Relaxed point defects in BaSn2S3 (P21/m)

Each is one defect in a periodic cell, named by the atoms that it adds and removes. Nearby atoms may have rearranged, and its site needn't be the most stable one. Unless it was free, the lattice is the bulk crystal's, which may come from another functional.

One interstitial Cu atom (Ba12CuS36Sn24, charge -1), loosely relaxed in r2SCAN+rVV10:
73
Lattice="3.9083 0 11.6356 12.3237 0 0.0153 0 13.5216 0" pbc="T T T"
S 1.503 12.084 0.525
S 1.469 8.231 0.609
S 7.677 8.242 0.583
S 7.732 12.068 0.556
S 1.403 3.379 0.785
S 7.536 3.371 0.801
Sn 4.963 3.422 1.139
Sn 11.163 3.379 1.201
Ba 4.657 12.558 1.421
Ba 4.638 7.857 1.451
Ba 10.816 12.479 1.491
Ba 10.803 7.842 1.59
Sn 2.022 10.184 2.338
Sn 8.104 10.175 2.377
Sn 2.337 1.635 2.572
Sn 8.466 1.604 2.586
Sn 8.49 5.292 2.7
Sn 2.325 5.36 2.738
S 5.818 10.271 3.204
S 12.268 1.066 3.336
S 6.055 5.693 3.332
S 6.079 1.124 3.373
S 12.204 5.584 3.362
S 12.106 10.213 3.405
S 2.73 3.412 4.39
S 8.867 3.412 4.404
S 2.9 7.774 4.393
S 8.989 7.531 4.53
S 2.799 12.543 4.455
S 8.953 12.526 4.497
Cu 13.348 8.951 4.899
Sn 6.487 7.584 5.114
Sn 12.693 12.812 5.183
Sn 6.525 12.879 5.197
Ba 12.045 3.288 5.544
Ba 5.853 3.465 5.581
Sn 11.974 6.942 5.581
Ba 4.275 10.151 6.03
Ba 10.337 10.075 6.12
Sn 3.518 6.133 6.346
Sn 9.745 0.643 6.396
Sn 3.609 0.667 6.368
Sn 9.489 5.697 6.566
S 13.521 0.925 7.15
S 7.333 1.001 7.104
S 13.526 10.15 7.093
S 13.474 5.669 7.235
S 6.752 6.146 7.222
S 7.365 10.094 7.22
S 10.083 7.684 8.242
S 3.932 7.88 8.246
S 4.059 12.429 8.225
S 10.18 12.425 8.255
S 4.312 3.344 8.357
S 10.625 3.337 8.412
Sn 7.66 8.166 8.891
Sn 13.863 8.339 8.918
Sn 13.969 12.021 8.917
Sn 7.777 11.914 9.015
Sn 8.262 3.428 9.126
Sn 14.347 3.363 9.238
Ba 5.482 1.044 10.115
Ba 11.654 1.026 10.169
Ba 5.419 5.702 10.151
Ba 11.678 5.72 10.171
Sn 5.09 10.102 10.418
Sn 11.253 10.127 10.416
S 14.839 10.129 10.792
S 8.711 10.194 10.825
S 8.578 1.502 10.959
S 8.608 5.319 11.005
S 14.775 1.403 11.061
S 14.762 5.315 11.085

One interstitial Cu atom (Ba12CuS36Sn24, atomic moments summing to 0.6 μB), relaxed in r2SCAN+rVV10:
73
Lattice="3.9083 0 11.6356 12.3237 0 0.0153 0 13.5216 0" pbc="T T T"
S 1.484 12.08 0.524
S 7.702 12.066 0.544
S 1.465 8.227 0.585
S 7.67 8.228 0.568
S 1.384 3.383 0.805
S 7.531 3.378 0.817
Sn 4.962 3.406 1.183
Sn 11.133 3.377 1.189
Ba 4.625 7.832 1.475
Ba 4.654 12.502 1.457
Ba 10.792 12.475 1.491
Ba 10.79 7.831 1.551
Sn 2.014 10.176 2.293
Sn 8.106 10.147 2.365
Sn 2.31 1.581 2.594
Sn 8.465 1.587 2.61
Sn 2.317 5.266 2.696
Sn 8.478 5.259 2.667
S 5.841 10.188 3.249
S 12.238 1.055 3.345
S 6.054 5.692 3.338
S 6.071 1.095 3.362
S 12.201 5.604 3.367
S 12.104 10.2 3.397
S 2.689 3.377 4.402
S 8.848 3.413 4.411
S 2.903 7.808 4.423
S 8.965 7.638 4.493
S 2.79 12.534 4.464
S 8.947 12.537 4.495
Cu 13.474 9.133 4.918
Sn 6.494 7.509 5.16
Sn 12.682 12.811 5.187
Sn 6.523 12.866 5.202
Ba 11.994 3.294 5.546
Ba 5.821 3.421 5.548
Sn 12.148 7.037 5.483
Ba 10.341 10.107 6.119
Ba 4.315 10.162 6.07
Sn 3.539 6.139 6.328
Sn 3.582 0.667 6.372
Sn 9.728 0.652 6.407
Sn 9.567 5.885 6.471
S 7.313 0.985 7.118
S 13.538 10.139 7.112
S 13.491 0.928 7.154
S 13.472 5.685 7.169
S 7.035 5.93 7.196
S 7.383 10.103 7.232
S 3.983 7.856 8.236
S 4.044 12.445 8.242
S 4.275 3.349 8.343
S 10.12 7.742 8.253
S 10.181 12.436 8.265
S 10.462 3.397 8.359
Sn 13.909 8.335 8.949
Sn 13.955 12.046 8.917
Sn 7.723 8.24 8.965
Sn 7.778 11.937 9.007
Sn 8.168 3.392 9.229
Sn 14.322 3.362 9.235
Ba 5.461 1.051 10.125
Ba 11.609 1.067 10.143
Ba 5.445 5.695 10.128
Ba 11.664 5.709 10.15
Sn 5.085 10.118 10.405
Sn 11.268 10.129 10.413
S 14.841 10.132 10.781
S 8.709 10.154 10.81
S 14.745 1.422 11.05
S 8.574 1.47 11.024
S 8.603 5.31 11.047
S 14.763 5.307 11.068

One interstitial Cu atom (Ba12CuS36Sn24, charge +2, atomic moments summing to 0.7 μB), loosely relaxed in r2SCAN+rVV10:
73
Lattice="3.9083 0 11.6356 12.3237 0 0.0153 0 13.5216 0" pbc="T T T"
S 1.697 12.039 0.62
S 1.668 8.34 0.725
S 7.669 8.275 0.723
S 7.734 12.015 0.694
S 7.586 3.363 0.838
S 1.404 3.355 0.87
Cu 3.212 10.184 0.957
Sn 5.013 3.39 1.127
Sn 11.141 3.378 1.213
Ba 4.735 12.87 1.353
Ba 4.681 7.434 1.462
Ba 10.784 7.798 1.54
Ba 10.875 12.499 1.458
Sn 7.516 10.157 2.559
Sn 2.28 1.546 2.682
Sn 8.561 1.529 2.688
Sn 2.294 5.146 2.692
Sn 8.562 5.167 2.688
S 4.947 10.179 2.812
Sn 1.847 10.048 3.105
S 6.148 1.12 3.428
S 12.217 1.062 3.42
S 6.152 5.592 3.433
S 12.228 5.664 3.416
S 11.753 10.161 3.367
S 2.697 7.863 4.449
S 2.709 3.358 4.456
S 8.92 3.356 4.466
S 9.041 7.687 4.502
S 2.687 12.419 4.508
S 9.028 12.594 4.511
Sn 6.604 7.454 5.162
Sn 6.585 12.813 5.179
Sn 12.641 7.396 5.299
Sn 12.606 12.873 5.307
Ba 5.9 3.351 5.58
Ba 12.016 3.364 5.577
Ba 4.316 10.109 6.13
Ba 10.375 10.125 6.188
Sn 3.538 0.605 6.413
Sn 9.758 0.656 6.468
Sn 3.549 5.974 6.539
Sn 9.737 6.074 6.464
S 7.278 0.868 7.123
S 7.25 5.886 7.124
S 13.481 0.951 7.203
S 13.445 5.787 7.208
S 7.387 10.127 7.244
S 13.589 10.117 7.274
S 10.519 3.404 8.339
S 4.282 3.535 8.286
S 4.038 7.783 8.303
S 10.177 7.827 8.342
S 4.037 12.44 8.284
S 10.188 12.434 8.338
Sn 7.762 8.301 9.008
Sn 13.958 8.304 9.045
Sn 13.957 11.949 9.034
Sn 7.769 11.975 8.998
Sn 8.199 3.418 9.095
Sn 14.357 3.425 9.276
Ba 5.488 1.089 10.098
Ba 11.668 1.075 10.144
Ba 5.516 5.734 10.222
Ba 11.686 5.699 10.172
Sn 11.294 10.127 10.529
Sn 5.114 10.152 10.462
S 8.671 10.145 10.844
S 8.602 1.556 10.903
S 8.636 5.252 10.938
S 14.883 10.124 10.878
S 14.809 1.482 11.034
S 14.816 5.317 11.099

One interstitial F atom (Ba12FS36Sn24, charge -1), loosely relaxed in r2SCAN+rVV10:
73
Lattice="3.9083 0 11.6356 12.3237 0 0.0153 0 13.5216 0" pbc="T T T"
S 1.681 11.799 0.504
S 1.471 8.083 0.616
S 7.643 8.228 0.615
S 7.709 12.071 0.615
S 7.52 3.377 0.839
S 1.377 3.562 0.835
F 0.52 0.82 0.885
Sn 11.104 3.382 1.058
Sn 4.937 3.406 1.22
Ba 11.005 12.599 1.392
Ba 4.602 7.809 1.526
Ba 10.746 7.809 1.517
Ba 4.627 12.476 1.527
Sn 1.937 10.05 2.418
Sn 8.12 10.179 2.438
Sn 2.056 1.507 2.505
Sn 8.496 1.514 2.647
Sn 8.487 5.171 2.635
Sn 2.309 5.252 2.691
S 5.82 10.158 3.305
S 11.952 10.184 3.255
S 6.076 1.071 3.367
S 6.086 5.696 3.374
S 12.214 5.732 3.42
S 12.112 1.09 3.634
S 2.644 3.396 4.403
S 8.854 3.364 4.414
S 8.971 7.721 4.509
S 2.809 7.772 4.517
S 2.754 12.498 4.518
S 8.939 12.591 4.506
Sn 6.538 7.475 5.215
Sn 12.691 7.532 5.208
Sn 6.518 12.87 5.239
Sn 12.68 12.81 5.322
Ba 5.798 3.376 5.514
Ba 12.026 3.429 5.629
Ba 4.263 10.141 6.116
Ba 10.416 10.153 6.086
Sn 3.563 0.653 6.389
Sn 9.717 0.7 6.445
Sn 3.525 6.047 6.386
Sn 9.709 6.054 6.428
S 7.279 5.793 7.137
S 13.416 5.905 7.148
S 13.484 0.945 7.208
S 7.289 0.985 7.166
S 7.416 10.133 7.228
S 13.567 10.142 7.26
S 4.012 7.809 8.247
S 4.278 3.39 8.309
S 10.203 7.837 8.258
S 4.037 12.445 8.272
S 10.17 12.433 8.285
S 10.421 3.389 8.39
Sn 7.803 8.322 9.007
Sn 13.94 8.302 9.011
Sn 7.77 11.974 9.017
Sn 13.963 11.975 9.032
Sn 14.26 3.462 9.07
Sn 8.135 3.39 9.253
Ba 5.486 5.703 10.089
Ba 11.543 1.044 10.164
Ba 5.38 1.063 10.183
Ba 11.635 5.72 10.16
Sn 5.163 9.947 10.433
Sn 11.315 10.132 10.477
S 14.562 1.587 10.845
S 8.743 10.136 10.821
S 14.917 10.12 10.83
S 14.734 5.334 11
S 8.523 1.465 11.081
S 8.603 5.315 11.064

One interstitial F atom (Ba12FS36Sn24, charge +1), loosely relaxed in r2SCAN+rVV10:
73
Lattice="3.9083 0 11.6356 12.3237 0 0.0153 0 13.5216 0" pbc="T T T"
S 7.647 8.201 0.588
S 7.674 12.023 0.607
S 1.469 12.06 0.652
S 1.41 3.358 0.84
S 7.538 3.375 0.843
S 1.475 8.388 0.845
Sn 4.967 3.401 1.207
Sn 11.15 3.374 1.199
Ba 10.728 7.73 1.457
Ba 4.639 7.867 1.52
Ba 4.708 12.402 1.546
Ba 10.694 12.525 1.5
F 3.565 10.132 2.128
Sn 8.208 10.085 2.426
Sn 1.547 10.392 2.472
Sn 8.464 5.218 2.642
Sn 8.447 1.545 2.66
Sn 2.332 1.605 2.663
Sn 2.309 5.278 2.665
S 11.671 10.102 3.325
S 6.065 1.061 3.393
S 12.244 1.072 3.384
S 6.077 5.733 3.368
S 12.211 5.681 3.391
S 6.072 10.068 3.522
S 2.542 12.033 4.176
S 8.864 3.396 4.4
S 2.688 3.453 4.425
S 8.994 7.7 4.512
S 2.772 7.77 4.488
S 8.939 12.544 4.515
Sn 6.559 7.539 5.197
Sn 6.504 12.788 5.216
Sn 12.628 12.807 5.201
Sn 12.657 7.441 5.253
Ba 5.874 3.428 5.478
Ba 12.003 3.366 5.569
Ba 4.258 10.148 6.151
Ba 10.372 10.126 6.207
Sn 9.69 0.695 6.425
Sn 3.552 6.12 6.384
Sn 9.688 6.014 6.46
Sn 3.623 0.83 6.641
S 13.473 0.874 7.097
S 7.257 0.965 7.141
S 7.273 5.779 7.174
S 13.454 5.814 7.164
S 7.373 10.105 7.293
S 13.573 10.111 7.264
S 4.228 3.077 8.219
S 4.026 7.829 8.311
S 10.174 7.78 8.304
S 4.03 12.473 8.338
S 10.163 12.479 8.282
S 10.461 3.346 8.379
Sn 7.785 8.28 9.047
Sn 13.924 8.281 9.019
Sn 13.922 11.941 9.039
Sn 7.786 11.962 9.033
Sn 8.186 3.343 9.249
Sn 14.292 3.306 9.25
Ba 5.532 5.619 10.04
Ba 5.512 1.015 10.223
Ba 11.591 1.017 10.194
Ba 11.641 5.685 10.164
Sn 5.099 10.088 10.492
Sn 11.319 10.108 10.462
S 8.754 10.135 10.765
S 14.86 10.139 10.848
S 14.846 5.227 10.962
S 8.586 1.44 11.101
S 14.746 1.439 11.065
S 8.597 5.288 11.063

One interstitial F atom (Ba12FS36Sn24, atomic moments summing to 0.7 μB), loosely relaxed in r2SCAN+rVV10:
73
Lattice="3.9083 0 11.6356 12.3237 0 0.0153 0 13.5216 0" pbc="T T T"
S 7.653 8.203 0.599
S 7.678 12.034 0.627
S 1.441 8.253 0.736
S 1.47 12.015 0.733
S 1.378 3.36 0.83
S 7.524 3.364 0.85
Sn 4.949 3.372 1.191
Sn 11.122 3.379 1.19
Ba 10.714 7.718 1.464
Ba 4.641 7.848 1.51
Ba 4.677 12.401 1.531
Ba 10.741 12.537 1.457
F 3.641 10.137 1.945
Sn 8.194 10.1 2.483
Sn 1.573 10.137 2.587
Sn 2.306 1.532 2.65
Sn 8.44 1.537 2.664
Sn 2.317 5.192 2.651
Sn 8.441 5.21 2.666
S 11.492 10.128 3.258
S 6.05 1.058 3.394
S 12.221 1.068 3.391
S 6.053 5.7 3.393
S 12.227 5.67 3.391
S 6.039 10.053 3.556
S 2.678 3.37 4.424
S 8.837 3.38 4.419
S 8.963 7.693 4.514
S 2.776 7.786 4.468
S 2.748 12.451 4.464
S 8.928 12.538 4.513
Sn 12.669 7.448 5.228
Sn 6.534 7.512 5.212
Sn 6.515 12.809 5.233
Sn 12.647 12.83 5.232
Ba 5.82 3.378 5.543
Ba 11.997 3.366 5.565
Ba 4.251 10.129 6.15
Ba 10.389 10.125 6.18
Sn 3.571 0.621 6.394
Sn 9.702 0.691 6.428
Sn 3.56 6.098 6.405
Sn 9.679 6.012 6.454
S 13.468 0.913 7.132
S 13.445 5.822 7.138
S 7.287 0.968 7.154
S 7.276 5.758 7.19
S 13.563 10.125 7.243
S 7.387 10.114 7.276
S 4.319 3.347 8.349
S 4.018 7.816 8.291
S 10.188 7.78 8.283
S 4.016 12.445 8.283
S 10.183 12.478 8.274
S 10.459 3.351 8.368
Sn 7.796 8.284 9.031
Sn 13.929 8.31 9.018
Sn 13.933 11.948 9.024
Sn 7.801 11.961 9.034
Sn 8.167 3.379 9.228
Sn 14.344 3.369 9.202
Ba 5.509 5.698 10.144
Ba 5.478 1.023 10.164
Ba 11.607 1.043 10.179
Ba 11.65 5.677 10.154
Sn 11.37 10.123 10.487
Sn 5.142 10.123 10.555
S 8.801 10.135 10.72
S 14.877 10.131 10.831
S 14.747 1.467 11.032
S 14.787 5.269 11.024
S 8.576 1.434 11.078
S 8.611 5.286 11.064

One interstitial Al atom (AlBa12S36Sn24, charge +3), loosely relaxed in r2SCAN+rVV10:
73
Lattice="3.9083 0 11.6356 12.3237 0 0.0153 0 13.5216 0" pbc="T T T"
S 1.481 12.18 0.522
S 7.681 8.28 0.555
S 7.688 12.102 0.557
S 1.477 3.323 0.819
S 7.575 3.396 0.805
Sn 5.134 3.366 0.888
S 1.556 7.957 0.891
Sn 11.205 3.463 1.238
Ba 4.766 7.911 1.425
Ba 4.692 12.461 1.396
Ba 10.775 12.497 1.434
Ba 10.671 7.896 1.542
Sn 8.074 10.214 2.403
Sn 3.093 4.459 2.459
Sn 1.931 10.292 2.453
Sn 2.2 1.156 2.659
Sn 8.479 1.49 2.697
Sn 8.469 5.262 2.702
Al 1.67 6.731 2.736
S 6.026 1.116 3.313
S 5.796 10.203 3.294
S 11.966 10.24 3.322
S 12.142 1.003 3.42
S 6.023 5.695 3.372
S 12.127 5.847 3.484
S 2.77 3.048 4.434
S 8.877 3.392 4.417
S 2.652 7.858 4.409
S 8.91 7.703 4.487
S 2.731 12.553 4.516
S 8.905 12.645 4.472
Sn 6.497 7.467 5.231
Sn 6.481 12.876 5.187
Sn 12.6 12.787 5.293
Ba 5.907 3.353 5.528
Ba 12.031 3.38 5.52
Sn 12.599 7.578 5.503
Ba 4.258 10.137 6.088
Ba 10.278 10.187 6.087
Sn 3.545 0.672 6.423
Sn 9.723 0.735 6.431
Sn 9.679 6.057 6.443
Sn 3.549 5.897 6.551
S 13.486 0.93 7.2
S 7.3 0.978 7.163
S 7.25 5.782 7.164
S 13.418 5.786 7.184
S 13.562 10.121 7.232
S 7.326 10.179 7.272
S 4.214 3.584 8.249
S 4.033 7.793 8.235
S 10.446 3.417 8.295
S 10.147 7.865 8.262
S 10.189 12.486 8.268
S 4.059 12.34 8.382
Sn 8.137 3.465 9.043
Sn 13.977 8.313 9.04
Sn 7.762 8.35 9.034
Sn 7.812 12.04 8.984
Sn 13.897 11.955 9.007
Sn 14.312 3.46 9.316
Ba 11.671 1.082 10.112
Ba 5.461 1.157 10.053
Ba 11.667 5.763 10.112
Ba 5.493 5.748 10.172
Sn 5.025 10.484 10.237
Sn 11.298 10.176 10.411
S 14.876 10.126 10.833
S 8.73 10.175 10.776
S 8.588 1.485 11.005
S 8.627 5.33 10.993
S 14.803 1.561 11.074
S 14.788 5.357 11.104

One interstitial Al atom (AlBa12S36Sn24, charge +1), loosely relaxed in r2SCAN+rVV10:
73
Lattice="3.9083 0 11.6356 12.3237 0 0.0153 0 13.5216 0" pbc="T T T"
S 1.459 12.084 0.537
S 7.758 12.077 0.511
S 7.686 8.243 0.569
S 1.458 8.262 0.578
S 1.4 3.376 0.824
S 7.529 3.385 0.825
Sn 4.971 3.431 1.19
Sn 11.147 3.377 1.212
Ba 4.65 7.839 1.449
Ba 4.719 12.541 1.421
Ba 10.785 7.8 1.547
Ba 10.789 12.479 1.566
Sn 2.114 10.217 2.178
Sn 8.117 10.159 2.342
Sn 2.333 1.494 2.63
Sn 8.46 1.584 2.594
Sn 2.344 5.155 2.648
Sn 8.484 5.278 2.681
S 5.853 10.253 3.216
S 12.237 5.571 3.325
S 6.061 5.707 3.348
S 6.071 1.132 3.373
S 12.252 1.059 3.376
S 12.254 10.078 3.486
S 2.712 3.316 4.408
S 8.874 3.401 4.393
S 2.934 7.941 4.422
S 8.989 7.586 4.513
S 2.788 12.569 4.495
S 8.965 12.568 4.506
Sn 6.506 7.616 5.096
Al 13.362 8.877 5.103
Sn 6.54 12.909 5.203
Sn 12.685 12.85 5.271
Ba 12.032 3.286 5.56
Ba 5.855 3.464 5.572
Sn 11.835 6.779 5.584
Ba 10.224 10.122 6.145
Ba 4.382 10.225 6.088
Sn 3.622 0.73 6.365
Sn 9.742 0.679 6.423
Sn 3.523 6.128 6.389
Sn 9.355 5.645 6.599
S 13.496 10.106 7.045
S 7.332 1.017 7.122
S 13.53 0.957 7.176
S 6.744 6.146 7.223
S 13.475 5.721 7.263
S 7.359 10.126 7.275
S 10.068 7.669 8.216
S 4.088 12.474 8.248
S 4.262 3.377 8.337
S 3.936 7.892 8.254
S 10.179 12.45 8.277
S 10.531 3.391 8.395
Sn 7.683 8.201 8.954
Sn 13.871 8.321 8.96
Sn 7.788 11.964 9.053
Sn 14.07 12.199 9.072
Sn 8.203 3.406 9.225
Sn 14.314 3.352 9.248
Ba 5.475 1.085 10.127
Ba 11.601 1.084 10.174
Ba 5.417 5.705 10.153
Ba 11.644 5.718 10.19
Sn 5.072 10.116 10.366
Sn 11.263 10.13 10.4
S 8.72 10.186 10.823
S 14.836 10.18 10.78
S 14.752 1.329 11.034
S 8.564 1.504 11.013
S 8.586 5.322 11.048
S 14.75 5.293 11.089

One interstitial Al atom (AlBa12S36Sn24, charge +2, atomic moments summing to 0.6 μB), loosely relaxed in r2SCAN+rVV10:
73
Lattice="3.9083 0 11.6356 12.3237 0 0.0153 0 13.5216 0" pbc="T T T"
S 7.665 8.276 0.547
S 1.472 12.184 0.514
S 7.674 12.109 0.564
S 1.454 3.331 0.823
S 7.808 3.396 0.755
S 1.512 7.977 0.907
Sn 5.252 3.181 1.048
Sn 11.168 3.467 1.212
Ba 4.744 7.865 1.409
Ba 4.663 12.47 1.416
Ba 10.77 12.504 1.436
Ba 10.649 7.91 1.551
Sn 3.109 4.525 2.414
Sn 8.053 10.212 2.409
Sn 1.915 10.275 2.44
Sn 2.211 1.255 2.651
Sn 8.527 1.524 2.664
Sn 8.51 5.241 2.663
Al 1.623 6.706 2.751
S 6.07 1.102 3.308
S 6.062 5.67 3.34
S 5.766 10.178 3.271
S 11.952 10.254 3.325
S 12.152 1.009 3.417
S 12.043 5.899 3.529
S 8.88 3.395 4.412
S 2.61 7.878 4.424
S 2.717 3.101 4.454
S 8.901 7.738 4.507
S 2.735 12.561 4.515
S 8.921 12.596 4.476
Sn 6.482 7.456 5.206
Sn 6.5 12.864 5.182
Sn 12.602 12.783 5.269
Ba 5.896 3.358 5.515
Ba 12.014 3.391 5.521
Sn 12.57 7.584 5.518
Ba 4.255 10.142 6.082
Ba 10.285 10.181 6.108
Sn 3.528 0.712 6.386
Sn 9.713 0.717 6.411
Sn 3.537 5.919 6.531
Sn 9.649 6.067 6.451
S 7.287 0.961 7.136
S 13.478 0.927 7.197
S 7.22 5.802 7.15
S 13.411 5.791 7.19
S 13.561 10.138 7.239
S 7.324 10.167 7.268
S 4.22 3.589 8.244
S 4.029 7.795 8.237
S 10.455 3.413 8.304
S 10.13 7.86 8.286
S 10.192 12.481 8.257
S 4.063 12.354 8.371
Sn 13.975 8.326 9.044
Sn 7.746 8.368 9.04
Sn 13.909 11.967 9.005
Sn 7.811 12.067 8.975
Sn 8.183 3.425 9.173
Sn 14.315 3.472 9.308
Ba 5.466 1.166 10.046
Ba 11.676 1.085 10.095
Ba 11.657 5.749 10.121
Ba 5.529 5.739 10.172
Sn 5.02 10.502 10.226
Sn 11.283 10.183 10.419
S 14.872 10.134 10.84
S 8.715 10.192 10.786
S 8.601 1.381 10.923
S 14.817 1.553 11.056
S 8.661 5.232 11.091
S 14.812 5.377 11.085

One interstitial Na atom (Ba12NaS36Sn24, charge +1), relaxed in r2SCAN+rVV10:
73
Lattice="3.9083 0 11.6356 12.3237 0 0.0153 0 13.5216 0" pbc="T T T"
S 1.429 8.194 0.399
S 1.468 12.072 0.393
S 7.622 8.203 0.631
S 7.659 12.059 0.626
S 1.405 3.372 0.826
S 7.551 3.373 0.84
Sn 4.984 3.386 1.177
Sn 11.129 3.391 1.171
Ba 4.585 7.805 1.534
Ba 10.736 7.77 1.496
Ba 4.628 12.453 1.516
Ba 10.777 12.494 1.472
Sn 1.867 10.127 1.978
Sn 8.071 10.126 2.451
Sn 2.329 1.538 2.624
Sn 2.348 5.152 2.61
Sn 8.486 5.184 2.649
Sn 8.477 1.528 2.659
S 11.955 10.137 3.125
S 5.785 10.131 3.339
S 6.071 1.065 3.376
S 12.236 1.099 3.362
S 6.085 5.686 3.378
S 12.259 5.651 3.358
S 2.709 3.359 4.4
S 8.873 3.367 4.42
S 8.994 7.699 4.501
S 2.825 7.76 4.537
S 2.804 12.542 4.538
S 8.973 12.586 4.499
Na 13.922 10.148 4.851
Sn 12.674 7.314 5.24
Sn 6.571 7.437 5.213
Sn 6.556 12.869 5.228
Sn 12.659 12.988 5.264
Ba 5.865 3.375 5.53
Ba 12.004 3.38 5.547
Ba 10.422 10.14 6.065
Ba 4.499 10.144 6.255
Sn 3.609 0.687 6.422
Sn 9.764 0.68 6.445
Sn 9.743 6.045 6.441
Sn 3.589 6.057 6.405
S 7.325 5.767 7.148
S 7.349 0.986 7.152
S 13.5 1.01 7.161
S 13.478 5.758 7.152
S 7.505 10.14 7.247
S 13.562 10.139 7.386
S 4.276 3.371 8.293
S 10.471 3.368 8.347
S 4.027 7.796 8.292
S 10.242 7.827 8.266
S 10.252 12.443 8.275
S 4.029 12.48 8.307
Sn 7.847 8.287 9.008
Sn 7.857 12.002 9.014
Sn 13.952 8.26 9.065
Sn 13.956 12.016 9.079
Sn 8.198 3.383 9.224
Sn 14.332 3.384 9.225
Ba 5.497 1.098 10.108
Ba 5.526 5.656 10.088
Ba 11.629 1.061 10.186
Ba 11.658 5.687 10.168
Sn 5.028 10.121 10.222
Sn 11.271 10.118 10.499
S 8.696 10.135 10.837
S 14.843 10.133 10.824
S 14.776 1.466 11.046
S 14.808 5.299 11.04
S 8.597 1.451 11.06
S 8.627 5.302 11.054

One interstitial Na atom (Ba12NaS36Sn24, charge -1), loosely relaxed in r2SCAN+rVV10:
73
Lattice="3.9083 0 11.6356 12.3237 0 0.0153 0 13.5216 0" pbc="T T T"
S 7.563 8.227 0.544
S 1.385 8.171 0.573
S 7.589 12.023 0.592
S 1.441 12.053 0.578
S 1.345 3.417 0.819
S 7.507 3.448 0.814
Sn 4.917 3.35 1.168
Sn 11.133 3.4 1.236
Ba 4.472 7.691 1.263
Ba 10.662 7.831 1.494
Ba 4.561 12.39 1.494
Ba 10.737 12.453 1.51
Sn 1.847 10.064 2.397
Sn 7.887 10.131 2.48
Sn 8.512 1.652 2.6
Sn 2.205 5.24 2.624
Sn 8.384 5.31 2.616
Sn 2.314 1.483 2.695
S 5.526 9.656 3.226
S 6.122 1.077 3.315
S 5.972 5.724 3.325
S 11.87 10.072 3.265
S 12.235 1.075 3.385
S 12.129 5.686 3.39
Sn 6.933 12.294 4.34
S 2.648 3.408 4.4
S 8.813 3.477 4.376
S 2.907 12.682 4.441
S 2.676 7.711 4.495
S 8.859 7.743 4.507
S 9.353 12.865 4.609
Sn 6.399 7.527 5.126
Sn 12.786 12.743 5.182
Sn 12.596 7.442 5.265
Ba 5.866 3.469 5.509
Ba 11.871 3.375 5.561
Sn 5.109 0.131 6.124
Ba 4.124 10.121 6.061
Ba 10.376 10.197 6.087
Sn 3.468 6.072 6.429
Sn 9.616 6.075 6.444
Sn 9.715 0.871 6.648
Na 2.844 1.843 6.56
S 13.369 5.729 7.15
S 7.223 5.778 7.196
S 7.315 10.179 7.159
S 13.494 10.271 7.243
S 12.982 0.766 7.291
S 7.287 1.098 7.377
S 10.094 7.876 8.247
S 4.197 3.418 8.337
S 3.92 7.856 8.259
S 4.122 12.405 8.271
S 10.116 12.454 8.324
S 10.387 3.499 8.427
Sn 7.68 8.364 8.937
Sn 13.95 12.245 8.865
Sn 7.699 12.026 8.952
Sn 13.864 8.467 9.051
Sn 8.056 3.404 9.186
Sn 14.252 3.445 9.338
Ba 5.444 5.725 10.098
Ba 11.6 5.796 10.123
Ba 5.398 1.084 10.181
Ba 11.518 1.089 10.22
Sn 5.03 10.149 10.417
Sn 11.215 10.151 10.415
S 8.638 10.156 10.774
S 14.813 10.114 10.86
S 8.559 5.261 11.042
S 8.506 1.427 11.071
S 14.69 1.481 11.092
S 14.734 5.317 11.075

One interstitial Na atom (Ba12NaS36Sn24, atomic moments summing to 0.5 μB), loosely relaxed in r2SCAN+rVV10:
73
Lattice="3.9083 0 11.6356 12.3237 0 0.0153 0 13.5216 0" pbc="T T T"
S 1.43 8.2 0.582
S 7.61 8.203 0.564
S 1.464 12.029 0.583
S 7.632 12.059 0.574
S 1.398 3.367 0.791
S 7.548 3.383 0.771
Sn 4.98 3.373 1.116
Sn 11.209 3.34 1.399
Ba 4.576 7.791 1.43
Ba 10.696 7.823 1.529
Ba 4.602 12.433 1.459
Ba 10.755 12.384 1.517
Sn 1.901 10.095 2.408
Sn 8.022 10.112 2.402
Sn 2.302 1.502 2.549
Sn 8.407 1.42 2.646
Sn 8.399 5.167 2.596
Sn 2.273 5.262 2.552
S 5.733 10.077 3.245
S 12.227 1.048 3.301
S 12.197 5.693 3.339
S 11.949 10.071 3.312
S 6.004 1.029 3.355
S 6.007 5.659 3.355
S 2.69 3.394 4.227
S 8.749 3.326 4.373
S 2.744 12.499 4.438
S 9.001 12.614 4.42
S 2.758 7.705 4.48
S 8.906 7.747 4.482
Sn 6.486 7.445 5.178
Sn 12.655 7.395 5.249
Sn 6.454 12.782 5.218
Sn 12.612 12.821 5.209
Ba 11.748 3.339 5.393
Ba 5.833 3.331 5.555
Ba 4.223 10.128 6.062
Ba 10.368 10.151 6.066
Sn 3.775 0.473 6.235
Sn 9.725 0.635 6.384
Sn 3.557 6.135 6.403
Sn 9.669 6.078 6.406
Na 2.352 3.148 6.759
S 13.344 0.844 7.138
S 7.266 0.873 7.12
S 13.429 5.637 7.077
S 7.25 5.782 7.117
S 7.356 10.149 7.2
S 13.516 10.208 7.208
S 10.147 7.835 8.237
S 4.008 12.419 8.237
S 10.456 3.405 8.301
S 3.954 7.848 8.254
S 10.163 12.426 8.254
S 4.295 3.409 8.506
Sn 7.748 12.006 8.945
Sn 13.892 12.108 8.906
Sn 7.749 8.35 8.981
Sn 13.88 8.431 9.022
Sn 8.163 3.383 9.16
Sn 14.373 3.391 9.63
Ba 5.453 1.013 10.129
Ba 11.588 1.071 10.111
Ba 11.665 5.72 10.077
Ba 5.506 5.754 10.132
Sn 5.077 10.118 10.444
Sn 11.253 10.145 10.444
S 8.682 10.134 10.784
S 14.822 10.117 10.813
S 8.568 1.437 10.994
S 8.615 5.292 10.98
S 14.771 1.423 11.211
S 14.807 5.306 11.219
